Relaxed crystal structures

MoZn5 (P-3m1), relaxed in r2SCAN:
{"group": "P-3m1", "cell": {"a": 5.427, "c": 6.662}, "sites": [["Mo", "2d", "1/3", "2/3", 0.3357], ["Zn", "1a", 0, 0, 0], ["Zn", "3e", 0.5, 0, 0], ["Zn", "6i", 0.833, 0.167, 0.3311]]}

IrZn5 (P3m1), relaxed in PBEsol:
{"group": "P3m1", "cell": {"a": 12.715, "c": 7.765}, "sites": [["Ir", "1a", 0, 0, 0.21], ["Zn", "3d", 0.9315, 0.0685, 0.9032], ["Ir", "1a", 0, 0, 0.6163], ["Ir", "3d", 0.1149, 0.8851, 0.0877], ["Zn", "3d", 0.8804, 0.1196, 0.2127], ["Zn", "3d", 0.1193, 0.8807, 0.734], ["Zn", "3d", 0.0928, 0.9072, 0.4146], ["Zn", "3d", 0.8833, 0.1167, 0.5934], ["Zn", "6e", 0.3216, 0.2934, 0.9429], ["Zn", "1b", "1/3", "2/3", 0.5192], ["Zn", "3d", 0.2623, 0.7377, 0.2346], ["Ir", "1b", "1/3", "2/3", 0.9617], ["Ir", "3d", 0.4483, 0.5517, 0.4188], ["Zn", "3d", 0.2148, 0.7852, 0.544], ["Zn", "3d", 0.452, 0.548, 0.0659], ["Zn", "3d", 0.4223, 0.5777, 0.7447], ["Zn", "3d", 0.2163, 0.7837, 0.9199], ["Zn", "6e", 0.6549, 0.9632, 0.2754], ["Zn", "1c", "2/3", "1/3", 0.8532], ["Zn", "3d", 0.5954, 0.4046, 0.5669], ["Ir", "1c", "2/3", "1/3", 0.2933], ["Ir", "3d", 0.7814, 0.2186, 0.7535], ["Zn", "3d", 0.548, 0.452, 0.8777], ["Zn", "3d", 0.7855, 0.2145, 0.4019], ["Zn", "3d", 0.7563, 0.2437, 0.0794], ["Zn", "3d", 0.5499, 0.4501, 0.2517], ["Zn", "6e", 0.9903, 0.6286, 0.6114]]}

HfZn5 (F-43m), relaxed in r2SCAN:
{"group": "F-43m", "cell": {"a": 7.186}, "sites": [["Hf", "4a", 0, 0, 0], ["Zn", "4c", 0.25, 0.25, 0.25], ["Zn", "16e", 0.626, 0.626, 0.626]]}

HfCdZn4 (F-43m), no spin, relaxed in r2SCAN:
{"group": "F-43m", "cell": {"a": 7.303}, "sites": [["Hf", "4a", 0, 0, 0], ["Cd", "4c", 0.25, 0.25, 0.25], ["Zn", "16e", 0.6266, 0.6266, 0.6266]]}

VZn5 (Cmmm), relaxed in r2SCAN:
{"group": "Cmmm", "cell": {"a": 3.867, "b": 11.093, "c": 3.946}, "sites": [["V", "2a", 0, 0, 0], ["Zn", "2c", 0.5, 0, 0.5], ["Zn", "4i", 0, 0.3275, 0], ["Zn", "4j", 0, 0.165, 0.5]]}

TaZn5 (Cmmm), relaxed in r2SCAN:
{"group": "Cmmm", "cell": {"a": 3.888, "b": 11.271, "c": 3.991}, "sites": [["Ta", "2a", 0, 0, 0], ["Zn", "2c", 0.5, 0, 0.5], ["Zn", "4i", 0, 0.3233, 0], ["Zn", "4j", 0, 0.1627, 0.5]]}

RuZn5 (P-62m), relaxed in PBEsol:
{"group": "P-62m", "cell": {"a": 4.726, "c": 4.188}, "sites": [["Ru", "1a", 0, 0, 0], ["Zn", "2c", "1/3", "2/3", 0], ["Zn", "3g", 0.3316, 0, 0.5]]}

RuZn5 (Immm), relaxed in PBEsol:
{"group": "Immm", "cell": {"a": 4.13, "b": 7.454, "c": 5.221}, "sites": [["Ru", "2a", 0, 0, 0], ["Zn", "2c", 0.5, 0.5, 0], ["Zn", "8l", 0, 0.3355, 0.2532]]}

RuZn5 (Immm), relaxed in r2SCAN:
{"group": "Immm", "cell": {"a": 4.151, "b": 7.49, "c": 5.246}, "sites": [["Ru", "2a", 0, 0, 0], ["Zn", "2c", 0.5, 0.5, 0], ["Zn", "8l", 0, 0.3354, 0.2536]]}

OsZn5 (Immm), relaxed in PBEsol:
{"group": "Immm", "cell": {"a": 4.168, "b": 7.419, "c": 5.212}, "sites": [["Os", "2a", 0, 0, 0], ["Zn", "2c", 0.5, 0.5, 0], ["Zn", "8l", 0, 0.3347, 0.2537]]}

RuZn6 (Fm-3m), no spin, relaxed in r2SCAN:
{"group": "Fm-3m", "cell": {"a": 7.474}, "sites": [["Ru", "4a", 0, 0, 0], ["Zn", "24d", 0, 0.25, 0.25]]}

RuZn5 (I4/m), relaxed in PBEsol:
{"group": "I4/m", "cell": {"a": 11.789, "c": 7.453}, "sites": [["Ru", "2a", 0, 0, 0], ["Ru", "2b", 0, 0, 0.5], ["Ru", "8h", 0.3024, 0.9, 0], ["Zn", "8h", 0.2001, 0.1006, 0], ["Zn", "4c", 0, 0.5, 0], ["Zn", "8h", 0.4004, 0.6997, 0], ["Zn", "16i", 0.1504, 0.9496, 0.2499], ["Zn", "16i", 0.3497, 0.0499, 0.2494], ["Zn", "8f", 0.25, 0.25, 0.25]]}

RuZn5 (I4), no spin, relaxed in r2SCAN:
{"group": "I4", "cell": {"a": 11.861, "c": 7.486}, "sites": [["Ru", "2a", 0, 0, 0.03], ["Ru", "2a", 0, 0, 0.4938], ["Ru", "8c", 0.3035, 0.8997, 0.009], ["Zn", "8c", 0.1991, 0.1002, 0.0103], ["Zn", "4b", 0, 0.5, 0.0095], ["Zn", "8c", 0.401, 0.699, 0.0102], ["Zn", "8c", 0.1548, 0.9476, 0.2606], ["Zn", "8c", 0.1456, 0.9511, 0.7632], ["Zn", "8c", 0.3506, 0.0497, 0.2586], ["Zn", "8c", 0.3479, 0.0493, 0.7597], ["Zn", "8c", 0.2525, 0.2511, 0.2584]]}

RuZn5 (I4), relaxed in r2SCAN:
{"group": "I4", "cell": {"a": 11.861, "c": 7.485}, "sites": [["Ru", "2a", 0, 0, 0.03], ["Ru", "2a", 0, 0, 0.4935], ["Ru", "8c", 0.3035, 0.8997, 0.0088], ["Zn", "8c", 0.1991, 0.1001, 0.0103], ["Zn", "4b", 0, 0.5, 0.0093], ["Zn", "8c", 0.401, 0.699, 0.0101], ["Zn", "8c", 0.1549, 0.9476, 0.2605], ["Zn", "8c", 0.1455, 0.9511, 0.7631], ["Zn", "8c", 0.3506, 0.0497, 0.2583], ["Zn", "8c", 0.3479, 0.0493, 0.7596], ["Zn", "8c", 0.2525, 0.2512, 0.2584]]}
